Relaxed structures from a DFT study of Mo(CH3)Cl adsorbed on Mo(110)

They can include metastable forms and reference structures, such as a clean host or a free molecule. Learned potentials proposed many of the starting structures, and made any amorphous part.

A slab (CClH3Mo65), relaxed in rev-vdW-DF2 with the first 32 atoms held:
70
Lattice="10.9074 0 0 -3.6358 10.2836 0 0 0 22.5" pbc="T T F"
Mo 0 0 6
Mo 2.727 0 6
Mo 5.454 0 6
Mo 8.181 0 6
Mo -0.909 2.571 6
Mo 1.818 2.571 6
Mo 4.545 2.571 6
Mo 7.272 2.571 6
Mo -1.818 5.142 6
Mo 0.909 5.142 6
Mo 3.636 5.142 6
Mo 6.363 5.142 6
Mo -2.727 7.713 6
Mo 0 7.713 6
Mo 2.727 7.713 6
Mo 5.454 7.713 6
Mo 0.909 1.285 8.226
Mo 3.636 1.285 8.226
Mo 6.363 1.285 8.226
Mo 9.089 1.285 8.226
Mo 0 3.856 8.226
Mo 2.727 3.856 8.226
Mo 5.454 3.856 8.226
Mo 8.181 3.856 8.226
Mo -0.909 6.427 8.226
Mo 1.818 6.427 8.226
Mo 4.545 6.427 8.226
Mo 7.272 6.427 8.226
Mo -1.818 8.998 8.226
Mo 0.909 8.998 8.226
Mo 3.636 8.998 8.226
Mo 6.363 8.998 8.226
Mo 7.253 2.544 10.431
Mo 0.019 7.738 10.431
Mo 2.724 -0.001 10.465
Mo 5.454 -0.001 10.47
Mo 10.907 -0.001 10.458
Mo 1.808 2.578 10.465
Mo 4.544 2.574 10.465
Mo 9.987 2.576 10.476
Mo -1.815 5.139 10.461
Mo 3.636 5.143 10.458
Mo 6.369 5.132 10.472
Mo 0.9 5.151 10.476
Mo -2.716 7.709 10.472
Mo 2.73 7.708 10.463
Mo 5.461 7.707 10.463
Mo 4.55 10.282 10.462
Mo 0.904 1.285 12.593
Mo 3.634 1.286 12.604
Mo 6.366 1.288 12.588
Mo 9.09 1.262 12.603
Mo 5.432 3.845 12.603
Mo 8.17 3.842 12.638
Mo 2.724 3.861 12.593
Mo -0.899 6.439 12.639
Mo 1.839 6.432 12.604
Mo 4.539 6.422 12.598
Mo -1.815 9.021 12.603
Mo 0.907 8.993 12.588
Mo 3.636 8.997 12.601
Mo 6.366 9.005 12.598
Mo 7.217 6.465 12.714
Mo 0.041 3.825 12.762
Mo 9.069 5.155 14.52
H 0.702 3.337 14.7
C -0.152 3.948 15.152
Cl 7.195 6.48 15.259
H -0.683 3.209 15.782
H 0.373 4.687 15.787

A slab (CClH3Mo65), relaxed in rev-vdW-DF2 with the first 32 atoms held:
70
Lattice="10.9074 0 0 -3.6358 10.2836 0 0 0 22.5" pbc="T T F"
Mo 0 0 6
Mo 2.727 0 6
Mo 5.454 0 6
Mo 8.181 0 6
Mo -0.909 2.571 6
Mo 1.818 2.571 6
Mo 4.545 2.571 6
Mo 7.272 2.571 6
Mo -1.818 5.142 6
Mo 0.909 5.142 6
Mo 3.636 5.142 6
Mo 6.363 5.142 6
Mo -2.727 7.713 6
Mo 0 7.713 6
Mo 2.727 7.713 6
Mo 5.454 7.713 6
Mo 0.909 1.285 8.226
Mo 3.636 1.285 8.226
Mo 6.363 1.285 8.226
Mo 9.089 1.285 8.226
Mo 0 3.856 8.226
Mo 2.727 3.856 8.226
Mo 5.454 3.856 8.226
Mo 8.181 3.856 8.226
Mo -0.909 6.427 8.226
Mo 1.818 6.427 8.226
Mo 4.545 6.427 8.226
Mo 7.272 6.427 8.226
Mo -1.818 8.998 8.226
Mo 0.909 8.998 8.226
Mo 3.636 8.998 8.226
Mo 6.363 8.998 8.226
Mo 8.202 0.039 10.418
Mo 7.279 2.583 10.449
Mo 0.01 0.002 10.456
Mo 2.731 0.002 10.464
Mo 5.472 0.003 10.465
Mo -0.9 2.58 10.47
Mo 1.831 2.563 10.466
Mo 4.556 2.558 10.471
Mo 0.902 5.125 10.452
Mo 3.627 5.149 10.48
Mo 6.349 5.146 10.466
Mo 9.081 5.144 10.471
Mo -0.007 7.682 10.452
Mo 2.708 7.697 10.467
Mo 5.455 7.72 10.463
Mo 8.175 7.711 10.458
Mo 0.91 1.279 12.613
Mo 9.083 1.278 12.573
Mo 2.746 3.817 12.586
Mo 5.467 3.845 12.594
Mo 0 3.865 12.584
Mo 8.174 3.857 12.603
Mo -0.915 6.423 12.605
Mo 7.222 6.424 12.616
Mo -1.869 8.988 12.601
Mo 3.729 9.02 12.577
Mo 6.411 8.992 12.626
Mo 3.579 1.299 12.652
Mo 6.378 1.281 12.652
Mo 4.554 6.383 12.7
Mo 1.791 6.489 12.744
Mo 0.846 8.984 12.654
Mo 2.479 8.243 14.463
Cl 5 0.321 14.704
C 3.119 6.081 14.744
H 2.488 5.166 14.829
H 4.186 5.708 14.769
H 2.998 6.547 15.761

A slab (CClH3Mo65), relaxed in rev-vdW-DF2 with the first 32 atoms held:
70
Lattice="10.9074 0 0 -3.6358 10.2836 0 0 0 22.5" pbc="T T F"
Mo 0 0 6
Mo 2.727 0 6
Mo 5.454 0 6
Mo 8.181 0 6
Mo -0.909 2.571 6
Mo 1.818 2.571 6
Mo 4.545 2.571 6
Mo 7.272 2.571 6
Mo -1.818 5.142 6
Mo 0.909 5.142 6
Mo 3.636 5.142 6
Mo 6.363 5.142 6
Mo -2.727 7.713 6
Mo 0 7.713 6
Mo 2.727 7.713 6
Mo 5.454 7.713 6
Mo 0.909 1.285 8.226
Mo 3.636 1.285 8.226
Mo 6.363 1.285 8.226
Mo 9.089 1.285 8.226
Mo 0 3.856 8.226
Mo 2.727 3.856 8.226
Mo 5.454 3.856 8.226
Mo 8.181 3.856 8.226
Mo -0.909 6.427 8.226
Mo 1.818 6.427 8.226
Mo 4.545 6.427 8.226
Mo 7.272 6.427 8.226
Mo -1.818 8.998 8.226
Mo 0.909 8.998 8.226
Mo 3.636 8.998 8.226
Mo 6.363 8.998 8.226
Mo 2.747 0.018 10.442
Mo 5.468 0.021 10.446
Mo 9.056 5.107 10.417
Mo -0.906 2.563 10.458
Mo 1.819 2.575 10.457
Mo 4.542 2.58 10.467
Mo 7.266 2.563 10.47
Mo 0.899 5.144 10.468
Mo 6.352 5.132 10.451
Mo 3.623 5.157 10.472
Mo 0.018 7.727 10.453
Mo 2.719 7.723 10.478
Mo 5.467 7.708 10.482
Mo 8.184 7.691 10.47
Mo -3.63 10.275 10.471
Mo 4.552 10.272 10.467
Mo 0.918 1.307 12.595
Mo 3.639 1.304 12.602
Mo 6.354 1.269 12.592
Mo 9.102 1.277 12.609
Mo 0.013 3.8 12.616
Mo 2.711 3.877 12.6
Mo 5.449 3.865 12.603
Mo 8.165 3.867 12.579
Mo -0.909 6.319 12.59
Mo 4.538 6.443 12.593
Mo 3.652 9.001 12.607
Mo -1.768 9.051 12.635
Mo 7.285 6.419 12.658
Mo 0.875 9.002 12.677
Mo 6.347 9.054 12.655
Mo 1.829 6.444 12.765
Mo -0.308 7.606 14.485
Cl 7.793 8.113 14.657
H 2.457 6.193 14.754
C 1.546 6.744 15.166
H 1.064 5.989 15.824
H 1.988 7.558 15.767

A slab (CClH3Mo65), relaxed in rev-vdW-DF2 with the first 32 atoms held:
70
Lattice="10.9074 0 0 -3.6358 10.2836 0 0 0 22.5" pbc="T T F"
Mo 0 0 6
Mo 2.727 0 6
Mo 5.454 0 6
Mo 8.181 0 6
Mo -0.909 2.571 6
Mo 1.818 2.571 6
Mo 4.545 2.571 6
Mo 7.272 2.571 6
Mo -1.818 5.142 6
Mo 0.909 5.142 6
Mo 3.636 5.142 6
Mo 6.363 5.142 6
Mo -2.727 7.713 6
Mo 0 7.713 6
Mo 2.727 7.713 6
Mo 5.454 7.713 6
Mo 0.909 1.285 8.226
Mo 3.636 1.285 8.226
Mo 6.363 1.285 8.226
Mo 9.089 1.285 8.226
Mo 0 3.856 8.226
Mo 2.727 3.856 8.226
Mo 5.454 3.856 8.226
Mo 8.181 3.856 8.226
Mo -0.909 6.427 8.226
Mo 1.818 6.427 8.226
Mo 4.545 6.427 8.226
Mo 7.272 6.427 8.226
Mo -1.818 8.998 8.226
Mo 0.909 8.998 8.226
Mo 3.636 8.998 8.226
Mo 6.363 8.998 8.226
Mo 0.948 5.172 10.417
Mo 7.257 10.265 10.437
Mo 2.726 0.003 10.461
Mo 5.454 0.009 10.464
Mo 9.984 2.533 10.465
Mo 1.813 2.601 10.467
Mo 4.532 2.584 10.471
Mo 7.282 2.569 10.489
Mo 3.654 5.142 10.459
Mo 6.376 5.129 10.468
Mo 9.085 5.147 10.457
Mo -0.002 7.724 10.457
Mo 2.734 7.729 10.468
Mo 5.453 7.699 10.469
Mo 8.18 7.705 10.45
Mo 4.535 10.272 10.456
Mo -0.002 3.995 12.544
Mo 0.933 1.214 12.649
Mo 3.641 1.242 12.602
Mo 6.34 1.28 12.587
Mo 5.438 3.836 12.607
Mo 1.827 6.437 12.557
Mo 4.538 6.411 12.596
Mo 7.288 6.386 12.618
Mo -0.947 6.508 12.62
Mo -1.803 8.96 12.618
Mo 0.917 9.002 12.619
Mo 3.64 9.001 12.596
Mo 6.367 9.006 12.58
Mo 9.138 1.266 12.684
Mo 8.127 3.876 12.697
Mo 2.714 3.806 12.775
Mo 0.432 2.778 14.483
H 3.337 3.925 14.796
Cl 8.871 2.519 14.901
C 2.347 3.532 15.202
H 2.667 2.678 15.829
H 2.001 4.363 15.846

A slab (CClH3Mo65), relaxed in rev-vdW-DF2 with the first 32 atoms held:
70
Lattice="10.9074 0 0 -3.6358 10.2836 0 0 0 22.5" pbc="T T F"
Mo 0 0 6
Mo 2.727 0 6
Mo 5.454 0 6
Mo 8.181 0 6
Mo -0.909 2.571 6
Mo 1.818 2.571 6
Mo 4.545 2.571 6
Mo 7.272 2.571 6
Mo -1.818 5.142 6
Mo 0.909 5.142 6
Mo 3.636 5.142 6
Mo 6.363 5.142 6
Mo -2.727 7.713 6
Mo 0 7.713 6
Mo 2.727 7.713 6
Mo 5.454 7.713 6
Mo 0.909 1.285 8.226
Mo 3.636 1.285 8.226
Mo 6.363 1.285 8.226
Mo 9.089 1.285 8.226
Mo 0 3.856 8.226
Mo 2.727 3.856 8.226
Mo 5.454 3.856 8.226
Mo 8.181 3.856 8.226
Mo -0.909 6.427 8.226
Mo 1.818 6.427 8.226
Mo 4.545 6.427 8.226
Mo 7.272 6.427 8.226
Mo -1.818 8.998 8.226
Mo 0.909 8.998 8.226
Mo 3.636 8.998 8.226
Mo 6.363 8.998 8.226
Mo 5.484 0.034 10.418
Mo 8.189 0.011 10.449
Mo 2.733 0.003 10.463
Mo -0.903 2.563 10.471
Mo 1.818 2.565 10.458
Mo 4.543 2.581 10.456
Mo 7.277 2.583 10.47
Mo 0.882 5.125 10.452
Mo 3.636 5.147 10.464
Mo 9.076 5.13 10.452
Mo 6.351 5.152 10.466
Mo -2.717 7.707 10.48
Mo -0.009 7.689 10.467
Mo 2.724 7.731 10.466
Mo 5.437 7.719 10.471
Mo -3.627 10.272 10.466
Mo 0.922 1.237 12.616
Mo 3.613 1.33 12.626
Mo 6.358 1.276 12.572
Mo 9.093 1.28 12.603
Mo -0.002 3.849 12.605
Mo 2.735 3.805 12.601
Mo 5.447 3.854 12.613
Mo 8.188 3.858 12.584
Mo 7.227 6.432 12.585
Mo 6.347 9.008 12.594
Mo 0.899 9.093 12.575
Mo -0.842 6.421 12.744
Mo 1.825 6.365 12.656
Mo 4.576 6.377 12.652
Mo -1.862 8.992 12.699
Mo 3.626 9.011 12.652
Mo 0.578 7.657 14.462
Cl 3.179 7.392 14.704
C -1.669 7.54 14.748
H -2.32 6.637 14.819
H -2.38 8.419 14.77
H -1.198 7.574 15.769
